Relaxed surfaces of YRu2Si2 (I4/mmm)

Miller indices refer to the conventional cell with roughly a = 4.2 Å, c = 9.5 Å. A slab's termination, or an adsorbate's site, needn't be the most stable one. Unless it was free, the lattice is the bulk crystal's, which may come from another functional.

A (001) slab (12 Ru, 12 Si and 6 Y atoms), relaxed in r2SCAN+rVV10:
30
Lattice="5.8786 0 0 0 5.8786 0 0 0 29.557" pbc="T T F"
Y 0 0 8.074
Si 2.939 0 8.911
Si 0 2.939 8.911
Ru 1.494 1.493 10.024
Ru 4.385 1.493 10.024
Ru 1.494 4.385 10.024
Ru 4.385 4.385 10.024
Si 0 0 11.138
Si 2.939 2.939 11.199
Y 2.939 0 12.383
Y 0 2.939 12.392
Si 0 0 13.653
Si 2.939 2.939 13.679
Ru 1.468 1.47 14.778
Ru 4.41 1.47 14.778
Ru 1.468 4.409 14.778
Ru 4.41 4.409 14.778
Si 2.939 0 15.878
Si 0 2.939 15.904
Y 0 0 17.165
Y 2.939 2.939 17.174
Si 2.939 0 18.358
Si 0 2.939 18.419
Ru 1.494 1.446 19.533
Ru 4.385 1.446 19.533
Ru 1.494 4.433 19.533
Ru 4.385 4.433 19.533
Si 0 0 20.646
Si 2.939 2.939 20.646
Y 0 2.939 21.483

A (001) slab (6 Ru, 6 Si and 3 Y atoms), relaxed in r2SCAN+rVV10 with the first 5 atoms held:
15
Lattice="4.1568 0 0 0 4.1568 0 0 0 28.2978" pbc="T T F"
Y 2.078 2.078 12.402
Si 0 0 13.662
Ru 2.078 0 14.778
Ru 0 2.078 14.778
Si 2.078 2.078 15.895
Y 0 0 7.969
Si 2.078 2.078 8.793
Ru 2.078 0 9.992
Ru 0 2.078 9.992
Si 0 0 11.149
Y 0 0 17.197
Si 2.078 2.078 18.435
Ru 2.078 0 19.522
Ru 0 2.078 19.522
Si 0 0 20.538

A (105) slab (24 Ru, 24 Si and 12 Y atoms), relaxed in r2SCAN+rVV10:
60
Lattice="8.3135 0 0 -2.0784 11.427 0 0 0 25.6724" pbc="T T F"
Y 0 0.208 8.029
Si 2.104 2.525 7.991
Si 6.209 2.523 7.989
Ru 2.079 4.832 8.186
Ru 6.234 4.83 8.179
Ru -0.001 2.96 8.944
Ru 4.158 2.938 8.999
Si 4.159 5.307 9.132
Si -0.002 5.361 9.09
Y 2.089 7.579 9.565
Y 6.224 7.574 9.589
Si 0.016 10.025 9.643
Si 4.141 10.024 9.642
Ru 2.086 0.979 9.763
Ru 6.227 0.978 9.762
Ru 2.078 10.538 10.637
Ru 6.235 10.502 10.65
Si 0 1.463 10.806
Si 4.157 1.456 10.819
Y 2.077 3.884 11.011
Y 6.237 3.882 11.012
Si 0 6.3 11.406
Si 4.157 6.298 11.422
Ru -0.005 8.651 11.554
Ru 4.162 8.652 11.558
Ru 2.077 6.774 12.421
Ru 6.236 6.759 12.433
Si 2.077 9.149 12.554
Si 6.237 9.118 12.593
Y 2.073 0.084 12.836
Y 6.241 0.088 12.836
Si -0.002 2.482 13.079
Si 4.159 2.451 13.119
Ru -0.001 4.841 13.24
Ru 4.158 4.826 13.251
Ru 2.073 2.947 14.114
Ru 6.24 2.949 14.119
Si 2.078 5.301 14.25
Si 6.235 5.299 14.267
Y -0.002 7.718 14.661
Y 4.158 7.715 14.662
Si 2.078 10.144 14.853
Si 6.236 10.137 14.866
Ru 0 1.097 15.022
Ru 4.157 1.062 15.035
Ru 0.008 10.622 15.91
Ru 4.149 10.621 15.909
Si 2.094 1.576 16.03
Si 6.219 1.574 16.03
Y 0.012 4.026 16.084
Y 4.146 4.02 16.107
Si 2.076 6.293 16.54
Si 6.237 6.238 16.583
Ru 6.236 8.639 16.729
Ru 2.078 8.661 16.674
Ru 0.001 6.769 17.493
Ru 4.156 6.768 17.486
Y 6.236 11.391 17.643
Si 0.026 9.077 17.684
Si 4.131 9.075 17.682
